Relaxed surfaces of Sc2TiO5 (Cmc21)

Miller indices refer to the conventional cell with roughly a = 3.9 Å, b = 10.2 Å, c = 10.3 Å. A slab's termination, or an adsorbate's site, needn't be the most stable one. Unless it was free, the lattice is the bulk crystal's, which may come from another functional.

A (023) slab (40 O, 16 Sc and 8 Ti atoms), relaxed in r2SCAN with the first 27 atoms held:
64
Lattice="3.8429 0 0 1.9215 18.3317 0 0 0 25.8384" pbc="T T F"
O 3.843 12.606 10.892
O 3.843 4.578 11.05
Sc 3.843 10.537 11.11
O 3.843 16.514 11.219
Ti 1.921 5.076 11.255
Ti 3.843 14.378 11.347
Sc 1.921 17.011 11.606
Sc 1.921 8.051 11.744
O 1.921 14.755 11.731
Sc 3.843 2.536 11.894
O 3.843 8.596 12.06
O 3.843 0.543 12.307
O 1.921 3.227 12.261
O 1.921 6.165 12.727
O 3.843 10.904 13.112
O 3.843 14.142 13.439
O 1.921 16.81 13.723
O 1.921 8.783 13.881
Sc 1.921 14.742 13.941
O 3.843 2.386 14.05
Ti 3.843 9.281 14.086
Ti 3.843 0.251 14.178
Sc 1.921 2.884 14.437
O 1.921 0.628 14.562
Sc 3.843 12.255 14.575
Sc 1.921 6.741 14.725
O 1.921 12.8 14.891
O 3.843 2.375 7.431
O 3.843 5.848 7.915
O 1.921 8.61 7.947
O 1.921 0.285 8.248
O 1.921 12.158 8.223
Sc 1.921 6.44 8.317
Ti 3.843 0.975 8.456
Ti 1.921 10.154 8.69
Sc 3.843 3.91 8.793
Sc 3.843 12.715 8.8
O 3.843 10.551 8.956
O 1.921 4.427 9.23
Sc 3.843 16.746 9.173
O 3.843 14.654 9.345
O 1.921 17.254 9.474
O 3.843 2.007 9.919
O 1.921 6.75 10.276
O 1.921 9.941 10.604
O 1.921 4.742 15.129
O 3.843 7.41 15.089
O 3.843 10.318 15.531
O 1.921 15.149 15.895
O 3.843 0.083 16.19
O 1.921 2.681 16.645
Sc 1.921 0.534 16.668
O 3.843 12.919 16.667
Ti 1.921 4.52 16.944
O 1.921 6.593 16.891
Ti 1.921 13.359 16.998
Sc 3.843 7.219 17.25
O 3.843 4.814 17.443
Sc 1.921 16.303 17.453
Sc 3.843 10.813 17.553
O 3.843 17.167 17.71
O 1.921 11.537 17.788
O 3.843 8.907 18.032
O 1.921 14.518 18.328

A (012) slab (50 O, 20 Sc and 10 Ti atoms), relaxed in r2SCAN with the first 32 atoms held:
80
Lattice="3.8429 0 0 0 22.7134 0 0 0 26.8963" pbc="T T F"
O 0 1.732 11.343
O 1.921 14.008 11.807
Sc 0 18.413 11.934
O 0 7.407 12.02
O 1.921 10.09 11.969
O 0 4.154 12.099
Sc 0 14.55 12.129
Ti 1.921 11.905 12.2
O 1.921 19.144 12.212
O 1.921 22.117 12.307
Sc 1.921 8.065 12.443
O 0 12.328 12.534
O 0 16.487 12.592
O 1.921 2.145 13.127
Ti 0 2.665 13.268
Sc 0 5.677 13.383
O 1.921 6.257 13.627
O 0 18.533 14.092
Sc 1.921 0.224 14.218
O 1.921 11.932 14.304
O 0 14.615 14.254
O 1.921 8.678 14.384
Sc 1.921 19.075 14.413
O 0 0.956 14.497
Ti 0 16.43 14.484
O 0 3.928 14.592
Sc 0 12.59 14.728
O 1.921 16.852 14.819
O 1.921 21.012 14.877
O 0 6.67 15.412
Ti 1.921 7.189 15.553
Sc 1.921 10.201 15.667
O 0 17.569 7.519
O 0 21.061 7.54
Sc 1.921 21.487 8.014
O 1.921 15.652 8.581
Ti 0 16.311 8.735
Sc 0 19.191 8.7
O 1.921 19.786 9.016
O 0 9.29 9.381
O 0 5.735 9.553
Sc 1.921 13.922 9.761
O 1.921 22.346 9.759
O 1.921 2.999 9.851
Sc 1.921 9.918 9.887
O 0 14.495 9.964
O 0 17.56 10.037
Ti 0 7.369 10.103
Sc 0 3.663 10.198
O 1.921 11.911 10.152
O 1.921 7.791 10.296
O 0 20.33 10.82
Ti 1.921 20.86 11.044
Sc 1.921 1.254 11.054
O 0 10.764 15.755
O 1.921 0.279 16.466
Sc 0 4.778 16.522
O 0 16.498 16.487
O 0 13.237 16.607
O 1.921 19.104 16.59
O 1.921 5.505 16.735
Ti 1.921 20.974 16.703
O 1.921 8.412 16.855
Sc 1.921 17.006 16.918
Sc 0 0.796 17.037
O 0 2.839 17.141
O 0 21.26 17.137
O 1.921 11.157 17.597
Ti 0 11.604 17.908
Sc 0 14.565 18.023
O 1.921 15.455 18.165
O 0 5.037 18.588
Sc 1.921 9.143 18.804
Sc 1.921 5.604 18.935
O 0 9.922 18.898
O 0 1.18 18.983
Ti 0 2.947 19
O 0 12.901 19.1
O 1.921 3.404 19.448
O 1.921 7.382 19.567

A (010) slab (30 O, 12 Sc and 6 Ti atoms), relaxed in r2SCAN:
48
Lattice="3.8429 0 0 0 10.2381 0 0 0 29.3556" pbc="T T F"
O 0 8.489 7.502
O 0 5.282 7.589
Sc 0 10.08 8.489
Sc 0 7.063 8.738
Ti 0 4.036 8.759
O 1.921 0.07 9.052
O 1.921 3.813 9.103
O 0 2.015 9.261
O 1.921 7.113 9.709
Sc 1.921 1.894 10.124
O 0 5.203 10.221
O 0 8.876 10.247
Sc 1.921 5.252 10.819
Ti 1.921 8.937 10.759
O 1.921 0.442 11.553
O 1.921 3.269 11.776
O 1.921 8.339 12.487
O 1.921 5.594 12.739
Ti 1.921 3.84 13.492
Sc 1.921 10.225 13.492
O 0 3.76 14.034
O 0 0.049 14.12
Sc 1.921 7.033 14.151
O 1.921 1.996 14.438
O 0 7.115 14.917
Sc 0 1.914 15.205
O 1.921 5.168 15.235
O 1.921 8.879 15.322
Sc 0 5.106 15.864
Ti 0 8.96 15.864
O 0 0.475 16.617
O 0 3.22 16.868
O 0 8.389 17.58
O 0 5.561 17.802
Sc 0 0.133 18.537
Ti 0 3.818 18.596
O 1.921 0.084 19.134
O 1.921 3.757 19.109
Sc 0 7.013 19.232
O 0 1.994 19.646
O 1.921 7.134 20.095
O 0 5.189 20.304
O 0 8.932 20.252
Sc 1.921 1.944 20.617
Ti 1.921 9.155 20.596
Sc 1.921 4.96 20.867
O 1.921 0.163 21.767
O 1.921 3.369 21.854

A (021) slab (30 O, 12 Sc and 6 Ti atoms), relaxed in r2SCAN with the first 18 atoms held:
48
Lattice="3.8429 0 0 1.9215 11.4242 0 0 0 28.7336" pbc="T T F"
O 3.843 9.741 11.993
O 3.843 7.246 12.199
Sc 1.921 0.253 12.621
O 1.921 2.444 12.9
O 3.843 0.671 13.283
Ti 3.843 2.775 13.325
O 3.843 4.668 13.283
Ti 3.843 8.56 13.472
O 1.921 8.697 13.993
O 3.843 10.478 14.42
Sc 1.921 10.718 15.002
O 3.843 2.992 15.143
Sc 3.843 5.116 15.224
O 3.843 7.318 15.172
O 1.921 5.434 15.768
Sc 1.921 7.591 15.905
O 3.843 0.566 16.535
O 1.921 9.495 16.741
O 1.921 7.393 7.535
Sc 1.921 9.388 8.16
O 3.843 0.038 8.273
O 1.921 2.247 8.607
O 3.843 9.68 8.702
Ti 1.921 0.519 8.802
Ti 1.921 6.567 9.073
O 3.843 6.508 9.466
O 1.921 8.253 9.942
O 1.921 5.059 10.523
O 1.921 0.701 10.585
Sc 1.921 2.829 10.571
Sc 3.843 8.482 10.554
O 3.843 3.183 11.12
Sc 3.843 5.279 11.386
Sc 3.843 2.503 17.263
O 3.843 4.667 17.411
O 1.921 6.945 17.834
O 1.921 2.901 17.872
Ti 1.921 4.988 17.936
Ti 1.921 10.798 18.015
O 3.843 10.969 18.463
O 3.843 1.302 19.024
O 1.921 9.53 19.57
Sc 1.921 1.338 19.683
O 1.921 5.215 19.662
Sc 1.921 7.259 19.809
Sc 3.843 9.802 20.276
O 3.843 7.738 20.444
O 1.921 0.117 21.111

A (012) slab (50 O, 20 Sc and 10 Ti atoms), relaxed in r2SCAN with the first 32 atoms held:
80
Lattice="3.8429 0 0 0 22.7134 0 0 0 26.8244" pbc="T T F"
Ti 0 16.329 11.196
Sc 0 19.341 11.311
O 1.921 19.921 11.555
O 0 9.484 12.02
Sc 1.921 13.888 12.146
O 1.921 2.882 12.232
O 0 5.565 12.182
Sc 1.921 10.025 12.341
O 1.921 22.343 12.312
Ti 0 7.381 12.412
O 0 14.62 12.425
O 0 17.592 12.52
Sc 0 3.54 12.656
O 1.921 7.803 12.747
O 1.921 11.962 12.805
O 0 20.334 13.34
Ti 1.921 20.854 13.481
Sc 1.921 1.152 13.595
O 0 1.732 13.84
O 1.921 14.008 14.304
Sc 0 18.413 14.431
O 0 7.407 14.517
O 1.921 10.09 14.466
O 0 4.154 14.596
Sc 0 14.55 14.626
Ti 1.921 11.905 14.697
O 1.921 19.144 14.709
O 1.921 22.117 14.805
Sc 1.921 8.065 14.941
O 0 12.328 15.032
O 0 16.487 15.09
O 1.921 2.145 15.624
O 0 0.188 7.289
O 0 19.404 7.484
O 1.921 13.191 7.733
Sc 1.921 0.801 7.802
Sc 1.921 4.699 7.79
O 1.921 16.679 7.782
O 0 5.347 7.861
O 1.921 2.796 8.064
Sc 0 17.315 8.114
Ti 0 21.016 8.064
O 1.921 21.43 8.28
O 0 11.229 8.793
Ti 1.921 11.926 8.928
Sc 1.921 14.871 8.896
O 0 15.438 9.276
O 1.921 4.865 9.777
O 1.921 1.006 9.854
Sc 0 9.494 9.967
O 0 17.877 10.015
O 0 21.078 9.997
Sc 0 5.525 10.078
Ti 1.921 2.791 10.242
O 1.921 10.049 10.193
O 1.921 13.139 10.249
O 0 3.196 10.418
O 0 7.464 10.374
Sc 1.921 21.709 10.468
O 1.921 15.848 11.072
Ti 0 2.6 15.891
Sc 0 5.56 16.111
O 1.921 6.332 16.134
O 0 18.549 16.594
O 1.921 12.022 16.73
Sc 1.921 0.144 16.754
O 1.921 8.884 16.836
O 0 14.648 16.839
O 0 0.84 16.881
Ti 0 16.517 16.917
Sc 1.921 19.237 16.888
O 0 3.835 17.12
Sc 0 12.571 17.125
O 1.921 16.855 17.377
O 1.921 20.993 17.446
O 0 6.85 17.921
Ti 1.921 7.398 17.974
Sc 1.921 10.25 18.305
O 0 11.102 18.465
O 1.921 8.576 19.305

A (041) slab (50 O, 20 Sc and 10 Ti atoms), relaxed in r2SCAN with the first 42 atoms held:
80
Lattice="3.8429 0 0 1.9215 21.0943 0 0 0 29.3247" pbc="T T F"
O 3.843 8.787 11.677
O 1.921 10.601 11.686
O 3.843 15.441 12.034
Sc 1.921 1.553 12.07
Ti 3.843 10.832 12.172
O 1.921 6.963 12.439
O 3.843 17.922 12.37
O 1.921 3.715 12.493
O 3.843 12.69 12.538
O 3.843 1.746 12.67
Sc 3.843 7.072 13.059
Sc 3.843 3.823 13.268
Sc 3.843 19.677 13.401
Ti 3.843 16.45 13.561
O 3.843 10.652 13.993
O 1.921 0.663 14.146
O 1.921 16.472 14.099
O 1.921 19.943 14.137
O 3.843 5.503 14.494
Sc 3.843 12.71 14.53
Ti 3.843 0.894 14.632
O 3.843 7.984 14.83
O 3.843 18.119 14.899
O 3.843 2.752 14.998
O 3.843 14.871 14.953
O 1.921 12.902 15.13
Sc 1.921 18.228 15.52
Sc 1.921 14.979 15.728
Sc 3.843 9.739 15.861
Ti 3.843 6.512 16.021
O 3.843 0.714 16.453
O 1.921 6.534 16.559
O 1.921 10.005 16.597
O 3.843 11.819 16.606
Sc 3.843 2.771 16.99
O 1.921 16.659 16.954
Ti 1.921 12.05 17.092
O 1.921 19.14 17.291
O 3.843 4.933 17.413
O 3.843 8.181 17.359
O 1.921 13.908 17.459
O 1.921 2.964 17.59
O 1.921 16.629 7.518
Sc 1.921 18.458 8.562
Ti 1.921 15.5 8.851
O 1.921 9.55 9.145
O 1.921 20.447 9.142
O 3.843 15.354 9.213
O 3.843 18.597 9.157
Sc 1.921 11.32 9.694
Ti 3.843 20.819 9.771
O 1.921 6.514 9.903
O 1.921 13.712 9.887
O 1.921 1.436 9.998
O 3.843 11.742 10.149
O 1.921 16.953 10.061
Sc 1.921 8.493 10.737
Sc 3.843 17.032 10.683
Sc 3.843 13.719 10.783
Ti 1.921 5.504 11.275
O 3.843 20.556 11.546
O 3.843 5.333 11.672
Sc 1.921 8.18 17.988
Sc 1.921 5.153 18.394
Sc 1.921 20.839 18.436
Ti 1.921 17.626 18.472
O 1.921 11.838 18.846
O 3.843 17.699 18.949
O 3.843 1.855 18.987
O 1.921 0.057 19.236
Ti 1.921 2.195 19.29
O 1.921 6.811 19.28
Sc 1.921 13.742 19.465
O 1.921 16.058 19.709
O 1.921 19.295 19.886
O 1.921 3.706 20.064
O 3.843 14.103 20.19
Sc 3.843 16.14 20.459
Sc 3.843 19.14 20.517
O 3.843 17.655 21.664
